Relaxed structures: Ba0.5Sr0.5Hf0.5Sn0.5O3/PbZr0.5Hf0.5O3 on LaInO3(001)

Each layer is strained to the substrate's lattice, and an alloy is one ordered cell. In a superlattice, the layers' middles were held while the interfaces relaxed.

Bulk Ba0.5Sr0.5Hf0.5Sn0.5O3, strained in its (001) plane, started from a⁻a⁻c⁺ tilts (Ba0.5Sr0.5Hf0.5Sn0.5O3), relaxed in r2SCAN:
{"group": "P-1", "cell": {"a": 5.839, "b": 5.839, "c": 8.198, "alpha": 90.01, "beta": 90.01, "gamma": 90.0}, "sites": [["Ba", "2i", 0.0029, 0.4973, 0.25], ["Hf", "1a", 0, 0, 0], ["Hf", "1h", 0.5, 0.5, 0.5], ["O", "2i", 0.0352, 0.0246, 0.7491], ["O", "2i", 0.2428, 0.744, 0.5004], ["O", "2i", 0.2443, 0.7431, 0.9999], ["O", "2i", 0.2632, 0.2356, 0.4711], ["O", "2i", 0.2641, 0.2371, 0.0289], ["O", "2i", 0.4757, 0.4644, 0.7508], ["Sn", "1b", 0, 0, 0.5], ["Sn", "1e", 0.5, 0.5, 0], ["Sr", "2i", 0.4948, 0.005, 0.7501]]}

Bulk Ba0.5Sr0.5Hf0.5Sn0.5O3, strained in its (001) plane, started from a⁻a⁻c⁻ tilts (Ba0.5Sr0.5Hf0.5Sn0.5O3), relaxed in r2SCAN:
{"group": "P-1", "cell": {"a": 5.839, "b": 5.839, "c": 8.198, "alpha": 90.0, "beta": 90.01, "gamma": 90.0}, "sites": [["Ba", "2i", 0.4973, 0.0028, 0.25], ["Hf", "1a", 0, 0, 0], ["Hf", "1h", 0.5, 0.5, 0.5], ["O", "2i", 0.0246, 0.035, 0.7492], ["O", "2i", 0.236, 0.2628, 0.4711], ["O", "2i", 0.2369, 0.2643, 0.0289], ["O", "2i", 0.2556, 0.7568, 0.4995], ["O", "2i", 0.2571, 0.7559, 0.0002], ["O", "2i", 0.4643, 0.476, 0.7508], ["Sn", "1b", 0, 0, 0.5], ["Sn", "1e", 0.5, 0.5, 0], ["Sr", "2i", 0.0049, 0.4949, 0.75]]}

Bulk PbZr0.5Hf0.5O3, strained in its (001) plane, started from a⁻a⁻c⁻ tilts (PbZr0.5Hf0.5O3), relaxed in r2SCAN:
{"group": "P-1", "cell": {"a": 5.815, "b": 5.816, "c": 5.82, "alpha": 90.42, "beta": 119.75, "gamma": 119.73}, "sites": [["Hf", "1g", 0, 0.5, 0.5], ["O", "2i", 0.0002, 0.7923, 0.2943], ["O", "2i", 0.0727, 0.7491, 0.8218], ["O", "2i", 0.4981, 0.7061, 0.7055], ["Pb", "2i", 0.4833, 0.2497, 0.733], ["Zr", "1a", 0, 0, 0]]}

A superlattice of the two layers (5 Ba, 13 Hf, 72 O, 13 Pb, 5 Sn, 6 Sr and 6 Zr atoms), relaxed in r2SCAN:
120
Lattice="5.839 0 0 0 5.839 0 -0.0102 0.0032 49.2821" pbc="T T T"
Hf 2.952 2.954 0.005
Hf 0 5.816 0.003
O 4.283 1.372 0.179
O 4.525 4.255 0.292
O 0.209 0.155 2.061
Sr 0.014 2.839 2.094
O 2.641 2.843 2.054
Ba 2.934 5.827 2.065
O 4.438 4.32 3.869
O 4.373 1.444 4.044
Hf 2.909 2.922 4.109
Sn 0.001 5.828 4.103
O 1.465 4.39 4.178
O 1.397 1.509 4.343
O 5.674 5.655 6.145
Ba 2.907 0.014 6.155
Sr 5.813 2.947 6.154
O 3.147 3.044 6.163
O 1.386 1.543 7.961
Hf 0.001 0.001 8.198
O 4.34 1.428 8.199
Sn 2.92 2.921 8.198
O 1.501 4.413 8.198
O 4.455 4.298 8.436
O 2.713 2.779 10.241
Sr 0.03 2.891 10.247
Ba 2.937 5.824 10.248
O 0.145 0.207 10.255
O 4.465 4.304 12.06
Sn 0.001 0.002 12.297
O 4.346 1.419 12.294
Hf 2.921 2.921 12.297
O 1.496 4.423 12.3
O 1.377 1.539 12.535
Ba 2.905 0.019 14.347
Sr 5.812 2.952 14.348
O 5.697 5.635 14.34
O 3.129 3.063 14.354
O 1.383 1.543 16.157
O 4.342 1.436 16.445
Sn 2.911 2.924 16.397
O 1.495 4.413 16.355
Hf 0.005 5.832 16.398
O 4.447 4.304 16.632
O 2.652 2.837 18.442
Sr 0.007 2.87 18.419
O 0.201 0.159 18.454
Ba 2.94 5.812 18.459
O 4.499 4.291 20.212
O 4.372 1.449 20.378
Sn 0.001 0.015 20.499
Hf 2.936 2.897 20.494
O 1.535 4.465 20.648
O 1.366 1.569 20.734
Sr 5.818 3.009 22.455
O 3.243 3.125 22.541
Pb 2.907 5.667 22.537
O 5.544 5.671 22.528
O 1.233 1.705 24.295
O 1.707 4.614 24.361
Zr 0.001 0.036 24.579
Hf 2.899 2.868 24.576
O 4.169 1.265 24.742
O 4.602 4.156 24.831
Pb 5.77 3.045 26.635
O 2.589 3.087 26.632
Pb 2.866 5.596 26.622
O 0.385 5.721 26.65
O 4.56 4.215 28.412
O 4.232 1.301 28.46
Hf 5.822 0.031 28.711
Zr 2.926 2.874 28.721
O 1.298 1.612 28.986
O 1.633 4.557 28.989
Pb 2.856 5.775 30.748
Pb 0.029 3.041 30.757
O 3.31 3.011 30.776
O 5.475 5.717 30.757
O 1.289 1.642 32.525
O 1.641 4.552 32.528
Zr -0.002 0.003 32.829
Hf 2.917 2.923 32.829
O 4.193 1.293 33.13
O 4.545 4.204 33.132
O 0.394 0.044 34.893
Pb 5.791 2.857 34.888
O 2.519 2.964 34.878
Pb 2.961 5.776 34.882
O 4.206 1.284 36.638
O 4.558 4.213 36.641
Hf -0.004 0.003 36.942
Zr 2.915 2.923 36.942
O 1.272 1.633 37.243
O 1.624 4.561 37.246
Pb 2.87 0.069 39.002
O 3.312 2.882 39.006
Pb 0.039 2.989 38.996
O 5.436 5.801 38.991
O 1.29 1.632 40.737
O 1.622 4.535 40.78
Hf 2.93 2.949 41.042
Zr 5.827 5.829 41.044
O 4.191 1.29 41.317
O 4.546 4.199 41.337
Pb 2.959 0.145 43.117
O 0.325 0.18 43.124
Pb 0.019 2.759 43.117
O 2.532 2.761 43.098
O 4.145 1.239 44.937
O 4.575 4.195 44.92
Zr 2.918 2.991 45.157
Hf 0.007 5.807 45.168
O 1.232 1.667 45.446
O 1.638 4.588 45.373
O 5.476 0.127 47.224
Pb 2.979 0.255 47.206
O 3.206 2.778 47.217
Pb 0.068 2.765 47.276
O 1.319 1.613 49.07
O 1.588 4.526 49.154
